Relaxed structures from a DFT study of the aqueous equilibrium [SbF3(OH)]⁻ + H2O ⇌ [SbF3(OH)2]²⁻ + H⁺

They can include metastable forms and fragments. Learned potentials proposed many of the starting structures.

A dissolved species (3 F, 1 H, 1 O and 1 Sb atoms, charge -1, singlet), relaxed in B3LYP-D4 in a continuum of water:
6
pbc="F F F"
Sb 0.529 -0.653 0.327
F -1.396 -0.8 1.216
F -0.445 -1.21 -1.342
F 2.046 -0.09 -1.017
O 0.049 1.297 0.168
H -0.782 1.455 0.648

A dissolved species with 12 outer waters (3 F, 25 H, 13 O and 1 Sb atoms, charge -1, singlet), relaxed in B3LYP-D4 in a continuum of water:
42
pbc="F F F"
Sb 0.35 -2.216 -0.678
F -1.469 -3.101 0.032
F -0.587 -2.35 -2.461
F 1.659 -0.957 -1.753
O -0.484 -0.456 -0.2
H -1.313 -0.516 0.339
O -1.214 -0.054 3.497
H -1.876 -0.13 2.768
H -1.609 0.561 4.133
O -0.585 3.359 1.222
H -0.072 2.551 1.467
H -0.74 3.821 2.06
O -3.88 -2.117 -0.326
H -3.024 -2.598 -0.187
H -4.583 -2.76 -0.15
O -2.902 2.313 0.062
H -2.118 2.733 0.488
H -2.551 1.961 -0.791
O -2.809 -0.142 1.276
H -3.388 -0.777 0.801
H -2.954 0.748 0.864
O -3.097 -1.249 -2.877
H -3.517 -1.529 -2.034
H -2.226 -1.694 -2.847
O -1.719 1.09 -2.138
H -1.14 0.595 -1.513
H -2.311 0.381 -2.477
O 2.86 -0.726 2.071
H 2.095 -0.098 2.03
H 3 -0.894 3.015
O 3.739 0.74 -1.724
H 4.161 0.663 -0.836
H 2.965 0.134 -1.694
O 0.711 0.965 1.791
H 0.095 0.657 2.499
H 0.368 0.495 0.989
O 4.935 0.466 0.765
H 4.21 0.053 1.301
H 5.097 1.324 1.184
O 5.475 -0.21 -3.622
H 5.6 -1.15 -3.422
H 4.849 0.113 -2.925

A dissolved species with 12 outer waters (3 F, 27 H, 14 O and 1 Sb atoms, charge -1, singlet), relaxed in B3LYP-D4 in a continuum of water:
45
pbc="F F F"
Sb 1.153 -2.346 -1.563
F -0.821 -2.525 -2.443
F 1.562 -1.232 -3.231
F 3.01 -1.535 -0.897
O 0.392 -0.733 -0.663
H -0.508 -0.901 -0.286
O 0.74 -3.198 1.1
H 0.87 -2.403 1.678
H -0.194 -3.438 1.194
O -1.659 2.4 0.383
H -2.275 1.868 -0.173
H -1.426 1.813 1.138
O -2.686 4.815 1.208
H -2.351 3.929 0.926
H -3.513 4.627 1.676
O -3.23 0.757 -1.195
H -4.173 0.875 -1.383
H -2.816 0.4 -2.032
O 2.806 2.561 0.459
H 2.493 3.107 1.195
H 1.998 2.381 -0.091
O 3.327 -0.035 1.279
H 3.168 0.901 1.006
H 3.239 -0.564 0.45
O -0.996 0.636 2.452
H -1.345 0.775 3.345
H -0.159 0.116 2.563
O 1.214 -0.956 2.61
H 1.492 -1.155 3.517
H 2.022 -0.572 2.157
O -2.008 -0.291 -3.334
H -1.232 0.285 -3.533
H -1.602 -1.131 -3.01
O 2.698 -5.14 1.203
H 1.976 -4.47 1.224
H 2.624 -5.607 2.048
O -2.078 -1.08 0.536
H -1.83 -0.52 1.304
H -2.617 -0.486 -0.031
O 0.341 1.163 -3.737
H 0.421 1.582 -2.85
H 0.853 0.333 -3.637
O 0.654 1.889 -1.056
H 0.624 0.905 -0.908
H -0.16 2.203 -0.595

A dissolved species (3 F, 2 H, 2 O and 1 Sb atoms, charge -2, singlet), relaxed in B3LYP-D4 in a continuum of water:
8
pbc="F F F"
Sb 0.102 -0.862 -0.169
F 1.899 -0.199 0.898
F -0.641 -1.783 1.753
F -1.917 -0.903 -0.912
O 0.657 0.387 -1.833
O -0.609 0.857 0.692
H 0.396 1.308 -1.673
H 0.113 1.196 1.246

A dissolved species with 12 outer waters (3 F, 26 H, 14 O and 1 Sb atoms, charge -2, singlet), relaxed in B3LYP-D4 in a continuum of water:
44
pbc="F F F"
Sb -1.246 -0.579 -0.084
F -2.453 0.813 1.132
F -2.392 0.233 -2.39
F 0.32 -1.707 -1.151
O -0.141 1.055 -0.537
O -0.185 -0.984 1.628
H 0.281 1.46 0.266
H 0.761 -0.702 1.606
O -1.387 3.416 -1.361
H -2.32 3.133 -1.27
H -0.901 2.596 -1.113
O -1.207 2.046 3.148
H -1.044 1.254 3.705
H -1.722 1.672 2.394
O 4.842 -2.406 -1.998
H 5.616 -2.2 -1.453
H 4.12 -1.842 -1.628
O 1.088 2.243 1.612
H 1.65 1.461 1.794
H 0.332 2.187 2.246
O 2.815 -0.854 -0.971
H 1.918 -1.267 -1.039
H 2.696 0.001 -1.45
O -0.341 -0.838 -3.696
H -1.124 -0.373 -3.313
H 0.055 -1.247 -2.901
O -0.832 -0.525 4.214
H -0.604 -0.741 3.271
H -0.027 -0.716 4.717
O 2.482 -0.169 1.63
H 2.729 -0.426 0.702
H 3.1 -0.631 2.216
O -3.818 1.95 -0.98
H -3.486 1.654 -0.107
H -3.363 1.319 -1.595
O 1.956 1.46 -2.21
H 2.344 2.29 -1.895
H 1.14 1.336 -1.659
O -3.974 -1.838 -2.637
H -3.367 -1.055 -2.556
H -3.62 -2.346 -3.381
O -0.125 -3.673 2.116
H -0.146 -2.698 1.945
H -0.424 -3.765 3.033
